Relaxed point defects in LaCu4 (I-4m2)

Each is one defect in a periodic cell, named by the atoms that it adds and removes. Nearby atoms may have rearranged, and its site needn't be the most stable one. Unless it was free, the lattice is the bulk crystal's, which may come from another functional.

One La vacancy (Cu72La17), relaxed in r2SCAN:
89
Lattice="4.4257 -4.4257 9.519 0 0 19.0381 -8.8515 -8.8515 0" pbc="T T T"
Cu -2.166 -2.178 0.105
La 0 0 0.124
La -4.46 -6.601 2.399
Cu -1.333 -1.776 2.477
Cu -2.136 -4.392 3.191
Cu -6.036 -8.858 3.922
Cu 0.008 -3.126 3.95
Cu -2.158 -2.282 4.761
Cu 2.166 -2.296 4.811
Cu -4.467 -7.508 5.464
La -4.426 -4.426 5.531
Cu -1.274 -4.445 5.578
Cu -0.015 -2.36 6.335
La -6.771 -8.847 6.986
Cu -2.38 -5.885 7.168
Cu -2.369 -2.987 7.183
Cu 2.277 -2.977 7.3
Cu -4.446 -10.793 7.951
Cu -4.447 -6.987 7.963
La -0.08 -4.434 8.542
Cu 0.036 -7.464 8.721
Cu 0.042 -1.386 8.72
Cu -6.597 -6.622 9.49
Cu -2.266 -6.621 9.481
La -4.426 -4.426 9.45
Cu -6.601 -11.097 9.637
Cu -2.26 -11.099 9.624
Cu -7.488 -8.807 10.284
Cu -1.369 -8.81 10.284
La -4.445 -8.978 10.519
Cu 1.81 -4.423 10.95
Cu -1.955 -4.423 11.069
Cu -5.898 -6.573 11.806
Cu -2.98 -6.574 11.784
La 0.034 -6.676 11.918
Cu -5.771 -11.511 12.022
Cu -3.093 -11.501 11.996
La 0.043 -2.149 11.955
Cu -2.29 -8.885 12.71
Cu -6.579 -8.879 12.753
Cu -4.435 -7.61 13.423
La -4.426 -4.426 13.365
Cu 1.61 -4.42 13.441
Cu -4.434 -10.151 13.469
Cu -1.404 -4.417 13.507
Cu -2.261 -6.672 14.245
Cu -6.591 -10.981 14.33
Cu -2.267 -10.995 14.28
Cu -6.601 -6.684 14.299
Cu 0.042 -5.77 14.983
Cu 0.046 -3.097 14.993
Cu -5.695 -8.833 15.145
Cu -3.152 -8.833 15.097
La 0 0 15.203
Cu -4.414 -6.696 15.798
Cu -4.41 -10.917 15.854
La 2.345 -4.431 16.505
La -2.252 -4.423 16.623
Cu -2.057 -10.29 16.702
Cu -2.046 -7.392 16.687
Cu -6.703 -10.3 16.819
Cu -6.717 -7.396 16.807
Cu 0.021 -6.29 17.482
Cu 0.02 -2.484 17.47
La -4.345 -8.843 18.061
Cu -4.468 -11.892 18.239
Cu -4.462 -5.813 18.24
Cu -2.16 -6.656 19
Cu 2.171 -6.655 19.01
Cu 2.175 -2.18 19.156
Cu -3.057 -4.467 19.803
Cu 3.063 -4.47 19.803
La 0.02 -4.299 20.038
Cu -6.236 -8.855 20.469
Cu -2.47 -8.855 20.588
Cu -1.446 -6.704 21.303
Cu 1.473 -6.704 21.326
La -4.469 -11.129 21.474
Cu 1.345 -1.766 21.541
Cu 2.154 -4.399 22.272
Cu 0.009 -5.667 22.942
Cu -3.022 -8.86 23.026
Cu -2.165 -6.605 23.764
Cu 2.175 -6.594 23.818
Cu -4.472 -10.18 24.512
Cu 1.269 -4.444 24.664
Cu -0.011 -6.581 25.317
La -2.174 -8.854 26.142
Cu 2.291 -5.882 26.326

One Cu vacancy (Cu71La18), relaxed in r2SCAN:
89
Lattice="4.4257 -4.4257 9.519 0 0 19.0381 -8.8515 -8.8515 0" pbc="T T T"
Cu -1.424 -2.087 2.301
La -4.431 -6.592 2.381
Cu -2.149 -4.426 3.214
Cu -5.918 -8.855 3.885
Cu 0.013 -3.156 3.902
Cu -2.164 -2.272 4.751
Cu -4.446 -7.51 5.442
La -4.427 -4.447 5.6
Cu -1.252 -4.425 5.582
Cu 0.007 -2.284 6.29
La -6.676 -8.849 7.104
Cu -2.309 -5.854 7.209
Cu -2.328 -2.994 7.202
Cu 2.321 -2.988 7.211
Cu -4.425 -10.816 7.936
Cu -4.421 -6.909 7.926
La 0.009 -4.425 8.554
Cu 0.014 -7.458 8.722
Cu 0.023 -1.395 8.719
Cu -6.574 -11.117 9.513
Cu -2.319 -10.929 9.466
Cu -2.243 -6.6 9.509
La -4.42 -4.434 9.52
Cu -2.236 -2.257 9.512
Cu -7.466 -8.863 10.293
Cu -1.361 -8.812 10.313
La -4.427 -8.844 10.492
Cu -1.924 -4.429 11.068
Cu 1.97 -4.422 11.058
Cu -5.847 -11.183 11.825
Cu -2.967 -11.246 11.816
Cu -5.874 -6.513 11.837
Cu -2.967 -6.527 11.827
La 0.019 -6.681 11.922
La 0.023 -2.166 11.924
Cu -6.575 -8.852 12.746
Cu -2.264 -8.856 12.744
Cu -4.416 -10.118 13.431
Cu -4.422 -7.592 13.436
La -4.412 -4.427 13.443
Cu -1.38 -4.424 13.526
Cu 1.376 -4.423 13.525
La 4.387 -4.423 13.486
Cu -6.593 -11.004 14.283
Cu -2.263 -11.02 14.26
Cu -6.597 -6.692 14.283
Cu -2.26 -6.688 14.282
Cu 0.002 -5.826 15.035
Cu 0.001 -3.029 15.042
Cu -5.681 -8.853 15.119
Cu -3.164 -8.856 15.114
Cu -4.42 -10.994 15.818
Cu -4.421 -6.71 15.817
La -2.252 -4.429 16.644
La 2.252 -4.44 16.635
Cu -2.108 -10.284 16.738
Cu -2.096 -7.425 16.732
Cu -6.737 -10.286 16.751
Cu -6.72 -7.421 16.757
Cu -0.001 -6.375 17.491
Cu -0.005 -2.453 17.499
La -4.426 -8.854 18.08
Cu -4.43 -11.894 18.255
Cu -4.44 -5.811 18.257
Cu -2.186 -11.035 19.04
Cu -2.192 -6.676 19.038
Cu 2.12 -2.338 18.993
La -8.717 -8.844 19.161
Cu 3.073 -4.468 19.826
Cu -3.046 -4.416 19.811
La 0.002 -4.431 20.022
Cu -2.5 -8.855 20.56
Cu 1.465 -6.758 21.35
Cu 1.469 -2.013 21.343
La -4.427 -11.12 21.422
Cu -1.449 -6.769 21.35
Cu 2.168 -4.42 22.26
Cu 0.006 -5.687 22.946
Cu -3.019 -8.855 22.991
Cu -2.168 -6.588 23.789
Cu 2.171 -6.586 23.799
Cu 2.168 -2.262 23.781
Cu -4.446 -10.194 24.489
Cu 1.267 -4.422 24.623
La -4.416 -13.258 24.678
Cu 0.006 -6.568 25.327
La -2.17 -8.839 26.132
Cu 2.333 -5.86 26.242
Cu 2.27 -6.58 28.55
